Relaxed point defects in KRbCu2Se2 (P-3m1)

Each is one defect in a periodic cell, named by the atoms that it adds and removes. Nearby atoms may have rearranged, and its site needn't be the most stable one. Unless it was free, the lattice is the bulk crystal's, which may come from another functional.

One Cu vacancy (Cu47K24Rb24Se48, charge -1), relaxed in r2SCAN:
143
Lattice="-6.254 10.8322 -9.9957 -6.254 10.8322 9.9957 12.508 7.2215 -9.9957" pbc="T T T"
Cu 4.129 16.833 -17.606
Rb 4.173 14.46 -15.007
Rb 2.068 18.043 -15.017
Cu -0.004 12.032 -12.393
Cu 4.181 12.037 -12.411
Cu 8.358 12.037 -12.392
Se -2.082 13.244 -12.38
Se 2.086 13.242 -12.403
Se 6.263 13.244 -12.405
Cu -2.084 15.641 -12.37
Cu 2.096 15.65 -12.41
Cu 6.266 15.655 -12.415
Se 0.001 16.851 -12.391
Se 4.18 16.857 -12.419
Cu 0.012 19.259 -12.41
Cu 4.179 19.259 -12.418
Se 2.096 20.468 -12.418
Cu 2.1 22.87 -12.415
K -2.073 10.822 -9.969
K 2.09 10.826 -9.993
K 6.263 10.825 -9.993
K -0.005 14.439 -9.978
K 4.172 14.442 -10.007
K -2.09 18.047 -9.977
K 2.085 18.053 -10.008
K 0.001 21.665 -10.006
K -6.246 10.926 -9.867
K -4.252 14.394 -9.864
Se -2.061 8.376 -7.588
Se 2.075 8.409 -7.585
Se 6.199 8.416 -7.594
Se 10.324 8.366 -7.597
Cu -4.135 9.605 -7.587
Cu -0.006 9.622 -7.579
Cu 4.145 9.637 -7.585
Cu 8.302 9.606 -7.61
Se -4.069 11.975 -7.587
Se 0.055 12.026 -7.587
Se 4.18 12.037 -7.59
Se 8.334 12.037 -7.595
Cu -2.05 13.215 -7.585
Cu 6.257 13.24 -7.594
Cu 2.112 13.251 -7.587
Se -2.077 15.649 -7.588
Se 2.09 15.649 -7.59
Se 6.243 15.647 -7.593
Se -6.256 15.757 -7.587
Cu -4.179 16.893 -7.584
Cu 0.005 16.854 -7.583
Cu 4.163 16.852 -7.598
Se -4.148 19.306 -7.586
Se 0.007 19.256 -7.59
Se 4.163 19.252 -7.593
Cu -2.063 20.48 -7.586
Cu 2.08 20.458 -7.598
Se -2.077 22.873 -7.59
Se 2.081 22.855 -7.593
Cu -0.001 24.077 -7.595
Se 0 26.471 -7.595
Rb -6.257 10.917 -5.124
Rb -8.266 14.396 -5.125
Rb -4.251 14.394 -5.124
Rb 6.247 3.607 -4.99
Rb -4.17 7.231 -5.004
Rb 0.001 7.211 -4.987
Rb 4.165 7.214 -4.99
Rb -2.068 10.813 -5.017
Rb 2.091 10.824 -4.997
Rb 6.271 10.824 -5.011
Rb -0.013 14.434 -5.012
Rb 4.174 14.443 -4.995
Rb -2.098 18.042 -5.012
Rb -6.262 18.073 -5.017
Rb 2.088 18.054 -4.994
Rb -4.171 21.67 -4.998
Rb 0.003 21.666 -4.997
Se 0.009 2.414 -2.398
Cu 0.015 4.818 -2.382
Se -2.074 6.02 -2.392
Se 2.091 6.017 -2.384
Cu -2.078 8.423 -2.399
Cu 2.085 8.416 -2.395
Se -4.167 9.63 -2.42
Se 0.004 9.629 -2.4
Se 4.173 9.63 -2.406
Cu -4.184 12.026 -2.434
Cu -0.012 12.031 -2.418
Cu 4.179 12.039 -2.415
Se -6.256 13.239 -2.416
Se -2.1 13.236 -2.428
Se 2.081 13.24 -2.413
Se 6.261 13.247 -2.409
Cu -6.266 15.633 -2.433
Cu -2.095 15.637 -2.437
Cu 2.094 15.65 -2.418
Cu 6.268 15.658 -2.396
Se -4.18 16.839 -2.428
Se -0.005 16.848 -2.419
Se -8.336 16.852 -2.419
Se 4.179 16.858 -2.398
Cu -4.175 19.242 -2.418
Cu -8.334 19.257 -2.399
Cu 0.011 19.258 -2.418
Cu 4.186 19.263 -2.395
Se -10.417 20.471 -2.391
Se -6.252 20.462 -2.401
Se -2.086 20.458 -2.413
Se 2.095 20.467 -2.399
K -4.161 7.216 0.005
K -0.003 7.233 0.028
K -6.252 10.833 -0.009
K -2.092 10.838 0
K 2.083 10.836 0.004
K -8.336 14.443 -0.009
K -4.174 14.439 -0.009
K -0.013 14.436 -0.008
K 4.169 14.454 0.002
K -6.251 18.042 0
K -2.096 18.043 -0.008
K 2.071 18.046 0.012
K -10.424 18.062 0.005
K -2 3.567 0.128
Cu -2.089 6.057 2.408
Se -2.114 8.466 2.408
Cu -4.195 9.636 2.408
Cu -0.011 9.627 2.418
Se -4.188 12.037 2.41
Se -0.016 12.03 2.411
Cu -6.272 13.23 2.407
Cu -2.102 13.233 2.418
Cu 2.077 13.216 2.411
Se -6.26 15.626 2.41
Se -2.098 15.636 2.41
Se 2.053 15.599 2.402
Cu -8.347 16.827 2.407
Cu -4.185 16.84 2.417
Cu -0.005 16.847 2.407
Rb -4.161 7.215 4.992
Rb -6.252 10.832 5.008
Rb -2.092 10.835 5.009
Rb -8.337 14.444 5.007
Rb -4.17 14.441 5.014
Cu -4.156 12.042 7.614
